Relaxed structures: P42/mnm TiO2(100) on P63/mmc GaS(0001)

4 cells of TiO2(100) on 5 of GaS(0001), with [001] along [1-100]; the film is strained by +4.8% and −2.5% in the plane and −0.9% along its normal. The learned potential PET-MAD placed the film on the substrate, for up to three pairs of terminations. DFT then relaxed up to 6 Å on each side of the interface, with the rest of the substrate held and the rest of the film rigid, and the same atoms of each slab alone.

The interface (30 Ga, 64 O, 30 S and 32 Ti atoms), relaxed in r2SCAN+rVV10:
156
Lattice="0 6.198 0 -8.946 -3.099 0 0 0 53.76" pbc="T T F"
S -5.367 -1.03 6.681
S -7.157 2.069 6.681
S -3.578 2.069 6.681
S 0 2.069 6.681
S -1.789 5.168 6.681
Ga -7.157 -2.063 7.761
Ga -5.368 1.036 7.761
Ga -1.789 1.036 7.761
Ga -3.579 4.135 7.761
Ga 0 4.135 7.761
Ga -7.155 -2.067 10.207
Ga -8.944 1.032 10.207
Ga -5.366 1.032 10.207
Ga -1.787 1.032 10.207
Ga -3.576 4.131 10.207
S -5.368 -1.033 11.283
S -7.157 2.066 11.283
S -3.578 2.066 11.283
S 0 2.066 11.283
S -1.789 5.165 11.283
S -7.157 -2.066 14.434
S -5.368 1.033 14.434
S -1.789 1.033 14.434
S -3.578 4.132 14.434
S 0 4.132 14.434
Ga -5.368 -1.033 15.508
Ga -7.157 2.066 15.508
Ga -3.578 2.066 15.508
Ga 0 2.066 15.508
Ga -1.789 5.165 15.508
Ga -5.368 -1.033 17.945
Ga -7.157 2.066 17.945
Ga -3.578 2.066 17.945
Ga 0 2.066 17.945
Ga -1.789 5.165 17.945
S -7.157 -2.066 19.018
S -5.368 1.033 19.018
S -1.789 1.033 19.018
S -3.578 4.132 19.018
S 0 4.132 19.018
S -5.368 -1.033 22.17
S -7.157 2.066 22.17
S -3.578 2.066 22.17
S 0 2.066 22.17
S -1.789 5.165 22.17
Ga -7.155 -2.07 23.236
Ga -5.369 1.032 23.243
Ga -1.789 1.026 23.23
Ga -3.578 4.137 23.247
Ga -0.001 4.139 23.25
Ga -7.154 -2.073 25.667
Ga -5.369 1.019 25.681
Ga -1.786 1.012 25.655
Ga -3.582 4.142 25.689
Ga -0.004 4.139 25.696
S -3.562 2.061 26.708
S -0.008 2.059 26.703
S -5.386 -1.037 26.759
S -7.143 2.067 26.762
S -1.797 5.168 26.785
O -8.562 -2.583 29.399
O -8.563 0.513 29.399
O -4.092 0.504 29.4
O -4.092 3.619 29.4
Ti -8.032 -1.034 30.296
Ti -3.557 -1.039 30.292
Ti -8.032 2.065 30.283
Ti -3.563 2.06 30.287
O -6.841 0.509 31.088
O -2.369 0.523 31.087
O -6.841 3.611 31.089
O -2.369 3.605 31.088
O -4.698 -1.037 31.689
O -4.701 2.062 31.68
O -0.225 2.063 31.688
O -0.228 5.163 31.679
Ti -5.73 0.52 32.544
Ti -1.256 0.51 32.543
Ti -5.729 3.622 32.544
Ti -1.257 3.61 32.543
O -6.522 -1.035 33.411
O -6.52 2.064 33.41
O -2.047 2.062 33.412
O -2.049 5.161 33.408
O -8.753 -2.586 33.932
O -8.753 0.514 33.932
O -4.28 0.513 33.932
O -4.28 3.612 33.932
Ti -7.925 -1.041 34.816
Ti -3.452 -1.041 34.816
Ti -7.925 2.058 34.816
Ti -3.452 2.058 34.816
O -7.057 0.512 35.708
O -2.584 0.512 35.708
O -7.057 3.611 35.708
O -2.584 3.611 35.708
O -4.822 -1.034 36.197
O -4.822 2.065 36.197
O -0.349 2.065 36.197
O -0.349 5.164 36.197
Ti -5.688 0.509 37.088
Ti -1.215 0.509 37.088
Ti -5.688 3.608 37.088
Ti -1.215 3.608 37.088
O -6.558 -1.044 37.981
O -6.558 2.055 37.981
O -2.084 2.055 37.981
O -2.084 5.154 37.981
O -8.792 -2.595 38.468
O -8.792 0.504 38.468
O -4.319 0.504 38.468
O -4.319 3.603 38.468
Ti -7.925 -1.041 39.361
Ti -3.452 -1.041 39.361
Ti -7.925 2.058 39.361
Ti -3.452 2.058 39.361
O -7.057 0.512 40.252
O -2.584 0.512 40.252
O -7.057 3.611 40.252
O -2.584 3.611 40.252
O -4.822 -1.034 40.741
O -4.822 2.065 40.741
O -0.349 2.065 40.741
O -0.349 5.164 40.741
Ti -5.688 0.509 41.632
Ti -1.215 0.509 41.632
Ti -5.688 3.608 41.632
Ti -1.215 3.608 41.632
O -6.498 -1.035 42.528
O -6.498 2.064 42.528
O -2.025 2.064 42.528
O -2.025 5.163 42.528
O -8.748 -2.585 43.036
O -8.748 0.514 43.036
O -4.275 0.514 43.036
O -4.275 3.613 43.036
Ti -7.974 -1.036 43.904
Ti -3.501 -1.036 43.904
Ti -7.974 2.063 43.904
Ti -3.501 2.063 43.904
O -6.946 0.512 44.786
O -2.473 0.512 44.786
O -6.946 3.611 44.786
O -2.473 3.611 44.786
O -4.602 -1.033 45.361
O -4.602 2.066 45.361
O -0.129 2.066 45.361
O -0.129 5.165 45.361
Ti -5.797 0.504 46.169
Ti -1.324 0.504 46.169
Ti -5.797 3.603 46.169
Ti -1.324 3.603 46.169
O -6.296 -1.04 47.079
O -6.296 2.059 47.079
O -1.823 2.059 47.079
O -1.823 5.158 47.079

The strained slab of P42/mnm TiO2(100) alone (64 O and 32 Ti atoms), relaxed in r2SCAN+rVV10:
96
Lattice="0 6.198 0 -8.946 -3.099 0 0 0 30.72" pbc="T T F"
O -8.55 -2.586 6.511
O -8.55 0.513 6.511
O -4.077 0.513 6.511
O -4.077 3.612 6.511
Ti -8.049 -1.037 7.417
Ti -3.576 -1.037 7.417
Ti -8.049 2.062 7.417
Ti -3.576 2.062 7.417
O -6.865 0.515 8.232
O -2.392 0.515 8.232
O -6.865 3.614 8.232
O -2.392 3.614 8.232
O -4.724 -1.036 8.806
O -4.724 2.063 8.806
O -0.251 2.063 8.806
O -0.251 5.162 8.806
Ti -5.747 0.513 9.678
Ti -1.274 0.513 9.678
Ti -5.747 3.612 9.678
Ti -1.274 3.612 9.678
O -6.532 -1.036 10.55
O -6.532 2.063 10.55
O -2.059 2.063 10.55
O -2.059 5.162 10.55
O -8.762 -2.585 11.063
O -8.762 0.514 11.063
O -4.289 0.514 11.063
O -4.289 3.613 11.063
Ti -7.939 -1.04 11.951
Ti -3.466 -1.04 11.951
Ti -7.939 2.059 11.951
Ti -3.466 2.059 11.951
O -7.071 0.513 12.843
O -2.598 0.513 12.843
O -7.071 3.612 12.843
O -2.598 3.612 12.843
O -4.837 -1.033 13.332
O -4.837 2.066 13.332
O -0.364 2.066 13.332
O -0.364 5.165 13.332
Ti -5.702 0.51 14.223
Ti -1.23 0.51 14.223
Ti -5.702 3.609 14.223
Ti -1.23 3.609 14.223
O -6.572 -1.043 15.116
O -6.572 2.056 15.116
O -2.099 2.056 15.116
O -2.099 5.155 15.116
O -8.807 -2.594 15.603
O -8.807 0.505 15.603
O -4.334 0.505 15.603
O -4.334 3.604 15.603
Ti -7.939 -1.04 16.496
Ti -3.466 -1.04 16.496
Ti -7.939 2.059 16.496
Ti -3.466 2.059 16.496
O -7.071 0.513 17.387
O -2.598 0.513 17.387
O -7.071 3.612 17.387
O -2.598 3.612 17.387
O -4.837 -1.033 17.876
O -4.837 2.066 17.876
O -0.364 2.066 17.876
O -0.364 5.165 17.876
Ti -5.702 0.51 18.767
Ti -1.23 0.51 18.767
Ti -5.702 3.609 18.767
Ti -1.23 3.609 18.767
O -6.512 -1.034 19.663
O -6.512 2.065 19.663
O -2.039 2.065 19.663
O -2.039 5.164 19.663
O -8.762 -2.584 20.171
O -8.762 0.515 20.171
O -4.289 0.515 20.171
O -4.289 3.614 20.171
Ti -7.989 -1.035 21.039
Ti -3.516 -1.035 21.039
Ti -7.989 2.064 21.039
Ti -3.516 2.064 21.039
O -6.96 0.513 21.921
O -2.487 0.513 21.921
O -6.96 3.612 21.921
O -2.487 3.612 21.921
O -4.617 -1.032 22.496
O -4.617 2.067 22.496
O -0.144 2.067 22.496
O -0.144 5.166 22.496
Ti -5.812 0.504 23.304
Ti -1.339 0.504 23.304
Ti -5.812 3.603 23.304
Ti -1.339 3.603 23.304
O -6.311 -1.039 24.214
O -6.311 2.06 24.214
O -1.838 2.06 24.214
O -1.838 5.159 24.214
